Relaxed surfaces of Rh3Bi2S2 (C2/m)

Miller indices refer to the conventional cell with roughly a = 11.4 Å, b = 8.4 Å, c = 8.0 Å, beta = 132.7°. A slab's termination, or an adsorbate's site, needn't be the most stable one. Unless it was free, the lattice is the bulk crystal's, which may come from another functional.

A (001) slab with H added as an adsorbate (8 Bi, 1 H, 12 Rh and 8 S atoms), relaxed in RPBE with the first 16 atoms held:
29
Lattice="7.1767 0 0 -2.1545 6.8457 0 0 0 24.1188" pbc="T T F"
S 2.33 1.027 5.94
S 4.742 4.315 5.94
Bi 5.874 0.956 6.37
Bi 1.202 4.383 6.362
Rh -1.103 6.074 6.57
Rh 3.458 0.116 7.795
Rh 1.149 1.858 7.792
Rh 5.95 3.512 7.795
Rh 3.595 5.192 7.792
Rh 5.859 0.967 9.186
Bi 3.509 2.691 9.267
Bi -1.131 6.095 9.293
S 0.037 2.794 9.604
S 2.368 5.972 9.604
S 2.095 0.907 12.015
S 4.786 4.575 12.015
Rh 3.297 2.847 12.286
Bi 1.062 4.486 12.263
Bi 5.804 1.007 12.385
Rh 3.348 0.051 13.761
Rh 1.079 1.893 13.84
Rh 5.978 3.636 13.761
Rh 3.541 5.248 13.84
Bi 3.544 2.665 15.178
Bi -1.194 6.141 15.206
Rh 1.299 4.312 15.382
S -0.229 2.617 15.647
S 2.457 6.279 15.647
H 1.655 4.051 16.899

A (001) slab with CO added as an adsorbate (8 Bi, 1 C, 1 O, 12 Rh and 8 S atoms), relaxed in RPBE with the first 16 atoms held:
30
Lattice="7.1767 0 0 -2.1545 6.8457 0 0 0 24.1188" pbc="T T F"
S 2.33 1.027 5.94
S 4.742 4.315 5.94
Bi 5.874 0.956 6.37
Bi 1.202 4.383 6.362
Rh -1.103 6.074 6.57
Rh 3.458 0.116 7.795
Rh 1.149 1.858 7.792
Rh 5.95 3.512 7.795
Rh 3.595 5.192 7.792
Rh 5.859 0.967 9.186
Bi 3.509 2.691 9.267
Bi -1.131 6.095 9.293
S 0.037 2.794 9.604
S 2.368 5.972 9.604
S 2.095 0.907 12.015
S 4.786 4.575 12.015
Rh 3.281 2.858 12.205
Bi 1.053 4.492 12.295
Bi 5.758 1.04 12.369
Rh 3.308 0.033 13.791
Rh 1.119 1.951 13.825
Rh 5.984 3.681 13.791
Rh 3.498 5.192 13.826
Bi 3.598 2.625 15.133
Bi -1.274 6.2 15.188
S -0.239 2.564 15.601
S 2.505 6.304 15.602
Rh 1.352 4.274 15.691
C 1.48 4.187 17.533
O 1.583 4.117 18.687

A (001) slab (8 Bi, 12 Rh and 8 S atoms), relaxed in RPBE with the first 16 atoms held:
28
Lattice="7.1767 0 0 -2.1545 6.8457 0 0 0 24.1188" pbc="T T F"
S 2.33 1.027 5.94
S 4.742 4.315 5.94
Bi 5.874 0.956 6.37
Bi 1.202 4.383 6.362
Rh -1.103 6.074 6.57
Rh 3.458 0.116 7.795
Rh 1.149 1.858 7.792
Rh 5.95 3.512 7.795
Rh 3.595 5.192 7.792
Rh 5.859 0.967 9.186
Bi 3.509 2.691 9.267
Bi -1.131 6.095 9.293
S 0.037 2.794 9.604
S 2.368 5.972 9.604
S 2.095 0.907 12.015
S 4.786 4.575 12.015
Bi 1.107 4.453 12.318
Bi 5.799 1.01 12.352
Rh 3.443 2.739 12.427
Rh 3.36 0.198 13.826
Rh 0.992 1.862 13.824
Rh 5.842 3.582 13.827
Rh 3.545 5.339 13.824
Rh 1.07 4.481 15.044
Bi -1.224 6.164 15.248
Bi 3.436 2.744 15.252
S -0.198 2.674 15.678
S 2.413 6.233 15.678
